Relaxed structures from a DFT study of Be on Al's site at the I2 stacking fault on (0001) in AlN (P63mc)

They can include metastable forms and reference structures, such as a clean host or a free molecule. Learned potentials proposed many of the starting structures, and made any amorphous part.

A guest at one site (Al119BeN120, charge -1), relaxed in r2SCAN:
240
Lattice="9.3213 -5.3817 0 0 10.7633 0 -1.5536 -0.8969 24.9637" pbc="T T T"
N 4.66 -2.691 1.867
N 7.766 -2.69 1.867
N -0.002 0 1.867
N 3.106 0.001 1.855
N 6.215 0 1.867
N 1.553 2.691 1.855
N 4.66 2.691 1.855
N 7.768 2.691 1.867
N -0.001 5.382 1.867
N 3.106 5.383 1.867
N 6.214 5.382 1.867
N 1.553 8.072 1.867
Al 1.557 -0.894 2.444
Al 4.656 -0.894 2.444
Al 0.004 1.796 2.444
Al 3.106 1.794 2.436
Al 6.209 1.796 2.444
Al 1.553 4.48 2.444
Al 4.66 4.48 2.444
Al 6.214 -3.588 2.451
Al 7.767 -0.897 2.451
Al 7.767 4.485 2.451
Al -0.001 7.176 2.451
Al 3.106 7.176 2.451
N 3.107 1.794 4.347
N 6.214 -3.588 4.355
N 1.554 -0.896 4.351
N 4.66 -0.896 4.351
N 7.767 -0.897 4.355
N 0 1.795 4.351
N 6.213 1.795 4.351
N 1.553 4.484 4.351
N 4.66 4.484 4.351
N 7.767 4.485 4.355
N -0.001 7.176 4.355
N 3.107 7.176 4.355
Al 4.66 -2.689 4.94
Al 7.768 -2.691 4.94
Al 0 0.001 4.938
Al 3.107 0.002 4.937
Al 6.213 0.001 4.939
Al 1.554 2.69 4.937
Al 4.659 2.69 4.937
Al 7.766 2.691 4.94
Al 0 5.381 4.94
Al 3.107 5.381 4.939
Al 6.213 5.381 4.94
Al 1.553 8.074 4.94
N 4.66 -2.69 6.843
N 7.767 -2.691 6.843
N 0 0 6.842
N 3.107 0.001 6.841
N 6.214 0 6.842
N 1.553 2.691 6.841
N 4.66 2.691 6.841
N 7.767 2.691 6.843
N 0 5.382 6.843
N 3.107 5.382 6.842
N 6.213 5.382 6.843
N 1.553 8.073 6.843
Al 6.214 -3.588 7.434
Al 1.553 -0.896 7.433
Al 4.66 -0.896 7.434
Al 7.767 -0.897 7.434
Al 0 1.794 7.433
Al 3.107 1.794 7.433
Al 6.213 1.794 7.434
Al 1.553 4.485 7.434
Al 4.66 4.484 7.434
Al 7.767 4.485 7.434
Al -0.001 7.176 7.434
Al 3.107 7.176 7.434
N 6.214 -3.588 9.334
N 1.553 -0.897 9.333
N 4.66 -0.897 9.334
N 7.767 -0.897 9.334
N 0 1.794 9.333
N 3.107 1.794 9.333
N 6.213 1.794 9.334
N 1.553 4.485 9.334
N 4.66 4.485 9.334
N 7.767 4.485 9.334
N -0.001 7.176 9.334
N 3.107 7.176 9.334
Al 4.66 -2.691 9.93
Al 7.767 -2.691 9.93
Al -0.001 0 9.93
Al 3.107 0 9.93
Al 6.214 0 9.931
Al 1.553 2.691 9.93
Al 4.66 2.691 9.93
Al 7.767 2.691 9.93
Al 0 5.382 9.93
Al 3.107 5.382 9.931
Al 6.213 5.382 9.93
Al 1.553 8.073 9.93
N 4.661 -2.691 11.84
N 7.767 -2.691 11.839
N -0.001 0 11.838
N 3.107 0 11.838
N 6.214 0 11.84
N 1.553 2.691 11.838
N 4.66 2.691 11.84
N 7.767 2.691 11.84
N 0 5.382 11.84
N 3.107 5.382 11.84
N 6.213 5.381 11.84
N 1.553 8.073 11.839
Al 7.767 -4.485 12.452
Al 3.107 -1.794 12.452
Al 6.214 -1.794 12.453
Al 1.553 0.897 12.45
Al 4.66 0.897 12.452
Al 7.767 0.897 12.453
Al 0 3.588 12.452
Al 3.106 3.588 12.452
Al 6.213 3.588 12.453
Al 1.553 6.279 12.453
Al 4.66 6.279 12.453
Al -0.001 8.97 12.452
N 7.767 -4.485 14.356
N 3.107 -1.794 14.356
N 6.214 -1.794 14.359
N 1.553 0.897 14.353
N 4.661 0.896 14.356
N 7.767 0.897 14.359
N 0 3.589 14.356
N 3.106 3.589 14.356
N 6.213 3.588 14.359
N 1.553 6.279 14.359
N 4.66 6.279 14.359
N -0.001 8.969 14.356
Al 6.215 -3.588 14.975
Al 1.553 -0.897 14.97
Al 4.66 -0.897 14.974
Al 7.768 -0.897 14.975
Al 0 1.794 14.97
Al 3.107 1.794 14.97
Al 6.213 1.793 14.975
Al 1.553 4.484 14.974
Al 4.659 4.484 14.975
Al 7.768 4.485 14.974
Al -0.001 7.177 14.975
Al 3.107 7.177 14.975
N 6.215 -3.589 16.866
N 1.553 -0.897 16.857
N 4.659 -0.896 16.866
N 7.769 -0.897 16.866
N -0.001 1.794 16.857
N 3.107 1.794 16.857
N 6.213 1.793 16.866
N 1.553 4.484 16.866
N 4.659 4.484 16.866
N 7.768 4.485 16.866
N -0.001 7.177 16.866
N 3.107 7.177 16.866
Al 7.773 -4.483 17.476
Al 3.102 -1.79 17.476
Al 6.213 -1.794 17.472
Al 1.553 0.897 17.469
Al 4.655 0.899 17.476
Al 7.767 0.897 17.473
Al 0.001 3.582 17.476
Al 3.105 3.582 17.476
Al 6.214 3.588 17.472
Al 1.553 6.278 17.472
Al 4.66 6.279 17.473
Al 0.004 8.973 17.476
N 1.553 0.897 19.341
N 7.774 -4.483 19.364
N 3.102 -1.788 19.364
N 6.215 -1.794 19.361
N 4.653 0.898 19.364
N 7.767 0.897 19.364
N 0.002 3.581 19.364
N 3.104 3.581 19.364
N 6.213 3.587 19.361
N 1.553 6.28 19.361
N 4.66 6.279 19.364
N 0.004 8.975 19.364
Al 6.221 -3.59 19.967
Al 1.553 -0.87 20.007
Al 4.658 -0.896 19.967
Al 7.773 -0.902 19.967
Al 0.023 1.781 20.007
Al 3.083 1.78 20.007
Al 6.206 1.791 19.967
Al 1.553 4.483 19.966
Al 4.654 4.48 19.967
Al 7.769 4.486 19.966
Al 0.001 7.183 19.967
Al 3.105 7.183 19.967
N 6.223 -3.593 21.858
N 4.666 -0.9 21.854
N 7.777 -0.902 21.858
N 1.553 -0.846 21.878
N 0.044 1.769 21.878
N 3.062 1.769 21.878
N 6.204 1.788 21.858
N 1.553 4.492 21.854
N 4.651 4.48 21.858
N 7.761 4.481 21.854
N -0.001 7.186 21.858
N 3.107 7.186 21.858
Al 7.81 -4.483 22.445
Al 3.084 -1.758 22.444
Al 6.217 -1.796 22.446
Al 4.618 0.899 22.445
Al 7.767 0.897 22.446
Al 0.019 3.55 22.445
Al 3.087 3.551 22.445
Al 6.21 3.586 22.446
Al 1.553 6.283 22.446
Al 4.66 6.279 22.446
Al 0.022 9.005 22.444
Be 1.553 0.897 22.477
N 7.765 -4.487 24.346
N 3.11 -1.794 24.346
N 6.215 -1.795 24.345
N 1.553 0.897 24.3
N 4.662 0.894 24.346
N 7.767 0.897 24.345
N 0.001 3.592 24.346
N 3.105 3.592 24.346
N 6.212 3.587 24.345
N 1.553 6.281 24.345
N 4.66 6.279 24.345
N -0.004 8.969 24.346
Al 3.106 -3.582 24.927
Al 6.218 -3.59 24.927
Al 1.553 -0.868 24.893
Al 4.659 -0.896 24.927
Al 0.024 1.78 24.893
Al 3.081 1.78 24.893
Al 6.209 1.792 24.927
Al -1.55 4.482 24.927
Al 1.553 4.484 24.927
Al 4.656 4.482 24.927
Al 7.768 4.486 24.927
Al 0 7.181 24.927

A guest at one site (Al119BeN120, charge -1), relaxed in r2SCAN:
240
Lattice="9.3213 -5.3817 0 0 10.7633 0 -1.5536 -0.8969 24.9637" pbc="T T T"
Be 0 0 0.005
N 0 0 1.828
N 4.659 -2.69 1.873
N 7.764 -2.69 1.873
N 3.11 0.003 1.873
N 6.214 0 1.873
N 1.557 2.692 1.873
N 4.663 2.692 1.873
N 7.769 2.687 1.873
N 0 5.38 1.873
N 3.107 5.382 1.873
N 6.212 5.385 1.873
N 1.552 8.069 1.873
Al 1.529 -0.882 2.42
Al 0 1.765 2.42
Al 7.793 4.499 2.42
Al 6.216 -3.588 2.454
Al 4.656 -0.895 2.455
Al 7.768 -0.902 2.455
Al 3.106 1.793 2.455
Al 6.219 1.797 2.455
Al 1.553 4.48 2.455
Al 4.665 4.487 2.455
Al 0 7.177 2.455
Al 3.103 7.178 2.455
N 1.553 -0.897 4.346
N 0 1.794 4.346
N 7.768 4.485 4.346
N 6.213 -3.587 4.358
N 4.661 -0.897 4.359
N 7.768 -0.896 4.359
N 3.108 1.795 4.358
N 6.214 1.793 4.359
N 1.554 4.485 4.359
N 4.66 4.485 4.359
N 0 7.174 4.358
N 3.108 7.175 4.359
Al 4.661 -2.691 4.942
Al 7.772 -2.694 4.935
Al 0 0 4.927
Al 3.103 -0.002 4.935
Al 6.214 0 4.942
Al 1.55 2.688 4.935
Al 4.661 2.691 4.942
Al 7.768 2.696 4.935
Al 0 5.382 4.942
Al 3.107 5.382 4.942
Al 6.219 5.38 4.935
Al 1.553 8.078 4.935
N 4.661 -2.691 6.845
N 7.768 -2.691 6.842
N 0 0 6.838
N 3.107 0 6.842
N 6.214 0 6.846
N 1.553 2.691 6.842
N 4.661 2.691 6.845
N 7.768 2.691 6.842
N 0 5.382 6.845
N 3.107 5.382 6.846
N 6.215 5.381 6.842
N 1.554 8.073 6.842
Al 6.215 -3.588 7.429
Al 1.552 -0.896 7.428
Al 4.66 -0.896 7.431
Al 7.768 -0.898 7.431
Al 0 1.792 7.428
Al 3.106 1.793 7.429
Al 6.215 1.795 7.431
Al 1.554 4.484 7.431
Al 4.662 4.485 7.431
Al 7.769 4.486 7.428
Al 0 7.177 7.429
Al 3.106 7.176 7.431
N 6.215 -3.588 9.332
N 1.553 -0.897 9.332
N 4.66 -0.897 9.333
N 7.768 -0.897 9.333
N 0 1.794 9.332
N 3.107 1.794 9.333
N 6.215 1.794 9.333
N 1.554 4.484 9.333
N 4.661 4.485 9.333
N 7.768 4.485 9.332
N 0 7.176 9.332
N 3.107 7.176 9.333
Al 4.661 -2.691 9.925
Al 7.768 -2.691 9.925
Al 0 0 9.924
Al 3.107 0 9.925
Al 6.214 0 9.925
Al 1.553 2.69 9.925
Al 4.661 2.691 9.925
Al 7.768 2.691 9.924
Al 0 5.382 9.925
Al 3.107 5.382 9.925
Al 6.215 5.382 9.924
Al 1.554 8.073 9.925
N 4.661 -2.691 11.837
N 7.768 -2.691 11.837
N 0 0 11.837
N 3.107 0 11.837
N 6.214 0 11.838
N 1.553 2.691 11.837
N 4.66 2.691 11.837
N 7.768 2.691 11.837
N 0 5.382 11.837
N 3.107 5.382 11.838
N 6.214 5.382 11.837
N 1.554 8.073 11.837
Al 7.768 -4.484 12.446
Al 3.108 -1.794 12.446
Al 6.214 -1.794 12.446
Al 1.554 0.897 12.446
Al 4.66 0.897 12.446
Al 7.768 0.897 12.446
Al 0 3.588 12.446
Al 3.107 3.588 12.446
Al 6.214 3.588 12.445
Al 1.554 6.279 12.446
Al 4.661 6.279 12.446
Al 0 8.97 12.446
N 7.768 -4.484 14.353
N 3.108 -1.794 14.355
N 6.214 -1.793 14.355
N 1.554 0.897 14.354
N 4.66 0.897 14.355
N 7.768 0.897 14.354
N 0 3.588 14.355
N 3.107 3.588 14.355
N 6.214 3.588 14.353
N 1.554 6.279 14.355
N 4.661 6.279 14.354
N 0.001 8.969 14.353
Al 6.214 -3.587 14.966
Al 1.554 -0.897 14.966
Al 4.661 -0.897 14.967
Al 7.768 -0.897 14.967
Al 0 1.794 14.966
Al 3.107 1.794 14.967
Al 6.214 1.794 14.966
Al 1.554 4.485 14.967
Al 4.66 4.485 14.966
Al 7.768 4.485 14.964
Al 0 7.175 14.966
Al 3.107 7.176 14.967
N 6.214 -3.587 16.858
N 1.554 -0.896 16.858
N 4.661 -0.897 16.861
N 7.768 -0.897 16.861
N 0.001 1.794 16.858
N 3.107 1.794 16.861
N 6.214 1.793 16.858
N 1.554 4.485 16.861
N 4.66 4.485 16.858
N 7.768 4.485 16.856
N 0 7.175 16.858
N 3.107 7.176 16.861
Al 7.768 -4.485 17.462
Al 3.106 -1.793 17.466
Al 6.214 -1.795 17.466
Al 1.553 0.897 17.466
Al 4.662 0.897 17.466
Al 7.768 0.898 17.466
Al 0 3.587 17.466
Al 3.108 3.589 17.466
Al 6.214 3.588 17.461
Al 1.553 6.279 17.466
Al 4.661 6.278 17.466
Al 0 8.97 17.461
N 7.768 -4.484 19.348
N 6.214 3.588 19.348
N 0 8.969 19.348
N 3.106 -1.793 19.358
N 6.214 -1.795 19.358
N 1.553 0.897 19.357
N 4.662 0.898 19.358
N 7.768 0.898 19.357
N 0 3.587 19.358
N 3.108 3.589 19.358
N 1.552 6.279 19.358
N 4.662 6.278 19.357
Al 6.219 -3.592 19.968
Al 1.548 -0.899 19.968
Al 4.661 -0.897 19.965
Al 7.768 -0.896 19.964
Al -0.004 1.79 19.968
Al 3.107 1.794 19.964
Al 6.215 1.8 19.968
Al 1.554 4.485 19.965
Al 4.666 4.483 19.968
Al 7.768 4.485 19.961
Al -0.001 7.182 19.968
Al 3.108 7.175 19.964
N 7.768 4.485 21.833
N 6.219 -3.593 21.856
N 1.546 -0.898 21.856
N 4.661 -0.897 21.855
N 7.768 -0.898 21.853
N -0.004 1.788 21.856
N 3.108 1.795 21.853
N 6.217 1.801 21.856
N 1.554 4.485 21.855
N 4.668 4.484 21.856
N -0.003 7.183 21.856
N 3.106 7.176 21.853
Al 7.768 -4.512 22.499
Al 3.1 -1.791 22.459
Al 6.216 -1.801 22.459
Al 1.552 0.896 22.458
Al 4.667 0.902 22.459
Al 7.768 0.899 22.458
Al -0.001 3.58 22.459
Al 3.114 3.591 22.459
Al 6.238 3.601 22.499
Al 1.548 6.284 22.459
Al 4.663 6.278 22.458
Al -0.023 8.983 22.499
N 3.098 -1.788 24.349
N 6.214 -1.804 24.349
N 1.56 0.901 24.346
N 4.67 0.902 24.349
N 7.768 0.89 24.346
N 0 3.577 24.349
N 3.116 3.594 24.349
N 1.544 6.284 24.349
N 4.655 6.282 24.346
N 7.768 -4.536 24.37
N 6.259 3.614 24.37
N -0.044 8.995 24.37
Al 6.237 -3.623 24.936
Al 1.511 -0.899 24.936
Al 4.661 -0.897 24.938
Al 7.768 -0.901 24.938
Al -0.023 1.758 24.936
Al 3.111 1.796 24.938
Al 6.234 1.832 24.936
Al 1.554 4.485 24.938
Al 4.703 4.483 24.936
Al -0.019 7.213 24.936
Al 3.103 7.178 24.938
